Relaxed surfaces of Si2Cu3LiZnS7 (Cc)

Miller indices refer to the conventional cell with roughly a = 6.4 Å, b = 26.4 Å, c = 6.3 Å, beta = 107.8°. A slab's termination, or an adsorbate's site, needn't be the most stable one. Unless it was free, the lattice is the bulk crystal's, which may come from another functional.

A (130) slab (18 Cu, 6 Li, 42 S, 12 Si and 6 Zn atoms), relaxed in r2SCAN with the first 33 atoms held:
84
Lattice="6.3205 0 0 -2.8144 15.9949 0 0 0 28.7413" pbc="T T F"
Cu -0.614 10.874 11.624
S 4.487 3.937 11.68
Cu 1.608 15.569 12.066
S 0.39 8.788 12.197
Li 0.381 4.319 12.403
S 2.666 13.599 12.506
Cu 2.583 9.218 12.691
S 1.362 2.278 12.902
Cu -1.506 14.146 13.049
S 3.732 7.268 13.333
Zn 3.516 2.773 13.507
S -0.356 12.204 13.51
Si -0.482 7.811 13.849
S 4.681 0.877 13.971
Si 1.684 12.627 14.105
S 0.572 5.905 14.28
S 2.646 10.713 14.45
Si 0.4 1.287 14.575
S -1.433 15.444 14.927
Si 2.678 6.199 14.969
Zn -1.521 11.107 15.125
S 3.551 4.309 15.308
S -0.55 8.988 15.577
Cu 0.716 15.762 15.63
Cu -0.577 4.622 15.883
S 1.709 13.723 15.942
S 0.425 2.626 16.244
Li 1.665 9.533 16.187
Cu -2.49 14.343 16.62
S 2.61 7.406 16.676
Cu 2.546 3.044 17.062
S -1.486 12.258 17.193
Li 4.825 7.788 17.399
S 2.145 5.118 7.079
S 4.448 9.839 7.363
S 0.299 14.78 7.852
Cu 3.859 11.759 8.022
Cu 4.07 5.469 8.152
Li 1.514 0.467 8.307
S 5.575 3.72 8.255
S 1.464 8.689 8.463
Cu -0.016 10.399 8.504
Si 1.35 4.374 8.784
S 3.691 13.633 8.982
Si 3.461 9.071 9.093
Zn 2.019 15.173 9.196
S 2.441 2.442 9.294
S 4.475 7.19 9.499
Si -0.558 13.849 9.586
Si 4.518 2.81 9.923
S 0.428 12.011 9.936
Zn 0.344 7.601 10.12
S 5.516 0.958 10.35
S 1.265 5.485 10.574
Cu 2.612 12.284 10.592
Cu 1.411 1.191 10.928
S 3.578 10.237 10.911
Li 3.463 6.034 11.245
S -0.498 15.159 11.269
S 3.597 1.049 17.513
Cu 0.732 12.618 17.693
S -0.48 5.776 17.859
Cu 5.693 1.727 18.142
S 1.899 10.704 18.326
S -2.264 15.745 18.405
Zn 1.604 6.364 18.625
S 2.833 4.431 18.89
Si 3.971 11.247 18.873
Si 2.591 0.036 19.095
S -1.227 9.413 19.236
S 0.71 14.113 19.463
Si 4.852 4.93 19.602
Zn 2.955 14.212 19.562
S -0.43 3.076 19.979
Cu 1.809 2.905 20.102
Si 0.875 9.751 20.123
S 1.685 7.82 20.393
Cu 3.905 7.904 20.364
S 3.868 12.426 20.594
Cu 4.229 1.955 20.672
S 2.398 0.937 21.013
Li -0.179 12.77 21.217
S 4.865 6.119 21.254
S 0.848 10.808 21.821

A (041) slab (18 Cu, 6 Li, 42 S, 12 Si and 6 Zn atoms), relaxed in r2SCAN with the first 33 atoms held:
84
Lattice="6.3652 0 0 0.5437 17.8468 0 0 0 28.0065" pbc="T T F"
Cu 3.223 13.187 11.516
Cu 0.428 0.038 11.733
S 1.318 7.609 11.767
Li 4.47 4.783 12.044
S 5.352 12.572 12.21
Cu 2.215 9.684 12.418
S 3.101 17.244 12.404
Cu 6.387 14.538 12.817
S 0.386 4.343 12.867
Zn 3.57 1.353 12.97
S 4.392 9.35 13.113
S 2.182 14.031 13.36
Si 1.397 6.211 13.51
S 5.81 1.033 13.664
Si 5.448 11.113 13.808
S 3.415 5.825 13.904
Si 3.197 15.774 13.992
S 1.115 10.562 14.189
Si 0.466 2.723 14.405
S 5.229 15.44 14.573
S 2.484 2.363 14.823
Zn 4.502 7.756 14.755
Cu 2.273 12.387 14.942
S 0.377 7.091 15.132
Cu 6.329 17.279 15.299
S 4.433 11.888 15.492
Li 3.538 4.303 15.705
S 2.141 16.615 15.69
Cu 1.36 9.099 15.962
S 5.82 3.521 16.213
Cu 5.474 13.797 16.179
Li 2.607 0.696 16.49
S 3.489 8.484 16.656
S 2.924 11.664 7.424
S 1.13 16.372 7.576
S 4.509 3.497 7.931
Cu 5.622 17.239 8.091
Cu 4.05 13.244 8.425
S 2.102 8.525 8.523
S 6.293 13.361 8.572
Cu 1.109 0.32 8.795
S 3.397 0.413 8.898
Zn 5.494 5.181 8.991
Si 3.203 10.384 9.036
S 1.397 5.218 9.111
S 5.229 9.894 9.343
Si 0.967 15.081 9.271
Si 4.496 2.15 9.52
S 3.04 14.665 9.823
Si 2.336 6.947 9.899
S 0.152 1.732 10.191
Zn 6.337 11.721 10.201
S 4.352 6.525 10.436
Cu 4.213 16.533 10.425
Cu 1.301 3.619 10.724
S 2.192 11.2 10.786
S 6.345 15.943 11.015
Li 5.45 8.506 11.165
S 3.432 2.885 11.264
Cu 0.277 5.613 16.889
S 1.217 13.207 16.85
S 4.967 0.275 17.235
Cu 4.437 10.486 17.321
S 2.489 5.271 17.512
Zn 2.175 15.205 17.521
S 6.614 9.969 17.756
Si 5.905 2.077 17.943
S 4.468 14.948 18.024
Si 3.622 6.997 18.255
S 1.581 1.694 18.447
Si 1.178 11.755 18.477
Zn 3.011 3.468 18.678
S 5.589 6.437 18.708
Cu 0.68 8.15 18.935
S 3.256 11.525 19.021
Cu 4.814 13.117 19.148
Si 5.305 16.687 19.117
S 1.087 16.147 19.405
S 4.97 2.9 19.598
Cu 3.037 9.542 19.727
Li 2.843 17.706 19.837
S 2.556 7.505 20.024
S 6.568 12.341 20.247
Li 1.68 14.083 20.355

A (021) slab (12 Cu, 4 Li, 28 S, 8 Si and 4 Zn atoms), relaxed in r2SCAN with the first 20 atoms held:
56
Lattice="6.3652 0 0 -1.3195 14.4595 0 0 0 25.36" pbc="T T F"
S 0.183 4.897 10.769
Cu 1.284 6.869 10.895
S 4.392 13.112 11.252
Si 0.402 0.544 11.372
S 3.46 6.358 11.471
Li 4.47 8.438 11.64
S 2.434 0.136 11.904
Cu 3.593 2.105 12.059
S 0.386 8.271 12.558
Si 1.397 10.247 12.596
S 5.753 1.799 12.735
Cu 0.428 3.826 12.802
S 3.415 10.001 13.089
Zn 4.502 12.1 13.305
S 2.557 3.424 13.638
Zn 3.57 5.458 13.575
S 0.377 11.583 13.868
Cu 1.36 13.749 14.04
S 5.81 5.367 14.334
Si 0.466 7.203 14.519
Si 3.058 12.716 6.886
S 1.997 10.799 7.157
S 5.164 12.414 7.308
S 4.478 5.869 8.108
Zn -0.094 14.128 8.148
S 2.16 14.099 8.381
Zn 5.443 7.797 8.623
S 1.341 7.856 8.802
Si 2.251 9.749 8.981
Cu 4.514 1.441 9.098
S 0.357 1.391 9.361
S 4.298 9.546 9.533
Li -1.001 11.63 9.599
Cu 1.365 3.309 9.89
S 3.539 3.186 10.011
Si 4.522 5.095 10.047
S 1.276 11.031 10.524
Cu 2.208 13.217 10.484
Cu 5.761 0.927 14.896
S 3.459 13.314 14.916
S 2.502 6.906 15.023
Li 3.764 8.975 15.321
S 1.578 0.673 15.502
Si 2.537 2.615 15.658
Cu -0.211 3.981 15.998
S -0.371 8.36 16.027
Cu 0.489 10.531 16.048
S 4.603 2.422 16.217
S 2.641 10.357 16.803
Si 3.617 12.197 16.848
Li 1.658 6.046 17.039
S 1.606 3.698 17.201
Cu 0.782 13.721 17.154
S -0.687 11.995 17.335
Cu 4.338 0.731 17.476
S 2.62 13.329 18.388
